Relaxed surfaces of C9Ta6Mo6In2Mg4 (C2/m)

Miller indices refer to the conventional cell with roughly a = 5.4 Å, b = 9.3 Å, c = 14.8 Å, beta = 90.1°. A slab's termination, or an adsorbate's site, needn't be the most stable one. Unless it was free, the lattice is the bulk crystal's, which may come from another functional.

A (001) slab (9 C, 2 In, 4 Mg, 6 Mo and 6 Ta atoms), relaxed in r2SCAN:
27
Lattice="5.3993 0 0 -2.6689 4.6936 0 0 0 27.0639" pbc="T T F"
In 1.825 3.136 7.41
Mg 1.808 0.008 7.476
Mg -0.887 1.575 7.476
Mo 2.703 1.584 9.853
Mo 0.041 3.132 9.853
Mo 2.723 4.681 9.852
C 3.597 0.011 10.91
C 0.907 1.559 10.91
C -1.769 3.132 10.91
Ta 1.8 0.001 12.185
Ta -0.889 1.566 12.185
Ta 1.82 3.129 12.185
C 0 0 13.532
C 2.71 1.564 13.532
C 0.02 3.129 13.532
Ta 0.91 1.564 14.879
Ta 3.619 3.128 14.879
Ta 0.93 4.692 14.879
C 4.499 1.561 16.154
C 1.824 3.135 16.154
C -0.867 4.683 16.154
Mo 0.007 0.013 17.212
Mo 2.689 1.561 17.211
Mo 0.028 3.11 17.211
Mg 3.617 3.118 19.588
Mg 0.923 4.686 19.588
In 0.906 1.557 19.654

A (001) slab with C added as an adsorbate (10 C, 2 In, 4 Mg, 6 Mo and 6 Ta atoms), relaxed in r2SCAN with the first 21 atoms held:
28
Lattice="5.3993 0 0 -2.6689 4.6936 0 0 0 27.0639" pbc="T T F"
Mg 1.808 0.008 6.226
Mg -0.887 1.575 6.226
In 1.825 3.136 6.16
Mo 2.703 1.584 8.603
Mo 0.041 3.132 8.603
Mo 2.723 4.681 8.602
C 3.597 0.011 9.66
C 0.907 1.559 9.66
C -1.769 3.132 9.66
Ta 1.8 0.001 10.935
Ta -0.889 1.566 10.935
Ta 1.82 3.129 10.935
C 0 0 12.282
C 2.71 1.564 12.282
C 0.02 3.129 12.282
Ta 0.91 1.564 13.629
Ta 3.619 3.128 13.629
Ta 0.93 4.692 13.629
C 4.499 1.561 14.904
C 1.824 3.135 14.904
C -0.867 4.683 14.904
Mo 2.697 1.563 15.921
Mo 0.025 3.117 15.921
Mo 0.002 0.002 16.156
C 2.726 4.686 18.073
Mg 3.697 2.867 18.407
Mg 0.666 4.631 18.406
In 1.071 1.84 18.465

A (001) slab with O added as an adsorbate (9 C, 2 In, 4 Mg, 6 Mo, 1 O and 6 Ta atoms), relaxed in r2SCAN with the first 21 atoms held:
28
Lattice="5.3993 0 0 -2.6689 4.6936 0 0 0 27.0639" pbc="T T F"
Mg 1.808 0.008 6.226
Mg -0.887 1.575 6.226
In 1.825 3.136 6.16
Mo 2.703 1.584 8.603
Mo 0.041 3.132 8.603
Mo 2.723 4.681 8.602
C 3.597 0.011 9.66
C 0.907 1.559 9.66
C -1.769 3.132 9.66
Ta 1.8 0.001 10.935
Ta -0.889 1.566 10.935
Ta 1.82 3.129 10.935
C 0 0 12.282
C 2.71 1.564 12.282
C 0.02 3.129 12.282
Ta 0.91 1.564 13.629
Ta 3.619 3.128 13.629
Ta 0.93 4.692 13.629
C 4.499 1.561 14.904
C 1.824 3.135 14.904
C -0.867 4.683 14.904
Mo 2.691 1.562 15.94
Mo 0.028 3.112 15.94
Mo 0.004 0.006 16.02
O 2.717 4.67 18.228
Mg 3.478 0.04 18.319
Mg -1.683 3.043 18.319
In 1.07 1.838 18.478

A (001) slab (9 C, 2 In, 4 Mg, 6 Mo and 6 Ta atoms), relaxed in HSE06+D4 with the first 21 atoms held:
27
Lattice="5.3993 0 0 -2.6689 4.6936 0 0 0 27.0639" pbc="T T F"
Mg 1.808 0.008 6.226
Mg -0.887 1.575 6.226
In 1.825 3.136 6.16
Mo 2.703 1.584 8.603
Mo 0.041 3.132 8.603
Mo 2.723 4.681 8.602
C 3.597 0.011 9.66
C 0.907 1.559 9.66
C -1.769 3.132 9.66
Ta 1.8 0.001 10.935
Ta -0.889 1.566 10.935
Ta 1.82 3.129 10.935
C 0 0 12.282
C 2.71 1.564 12.282
C 0.02 3.129 12.282
Ta 0.91 1.564 13.629
Ta 3.619 3.128 13.629
Ta 0.93 4.692 13.629
C 4.499 1.561 14.904
C 1.824 3.135 14.904
C -0.867 4.683 14.904
Mo 0.007 0.013 15.93
Mo 2.689 1.561 15.928
Mo 0.028 3.109 15.928
In 0.906 1.557 18.336
Mg 3.619 3.117 18.273
Mg 0.921 4.687 18.273

A (001) slab with O added as an adsorbate (9 C, 2 In, 4 Mg, 6 Mo, 1 O and 6 Ta atoms), relaxed in HSE06+D4 with the first 21 atoms held:
28
Lattice="5.3993 0 0 -2.6689 4.6936 0 0 0 27.0639" pbc="T T F"
Mg 1.808 0.008 6.226
Mg -0.887 1.575 6.226
In 1.825 3.136 6.16
Mo 2.703 1.584 8.603
Mo 0.041 3.132 8.603
Mo 2.723 4.681 8.602
C 3.597 0.011 9.66
C 0.907 1.559 9.66
C -1.769 3.132 9.66
Ta 1.8 0.001 10.935
Ta -0.889 1.566 10.935
Ta 1.82 3.129 10.935
C 0 0 12.282
C 2.71 1.564 12.282
C 0.02 3.129 12.282
Ta 0.91 1.564 13.629
Ta 3.619 3.128 13.629
Ta 0.93 4.692 13.629
C 4.499 1.561 14.904
C 1.824 3.135 14.904
C -0.867 4.683 14.904
Mo 2.693 1.561 15.907
Mo 0.026 3.113 15.907
Mo 0.001 0.002 15.986
O 2.718 4.67 18.175
Mg 3.482 0.037 18.253
Mg -1.687 3.045 18.253
In 1.068 1.834 18.393
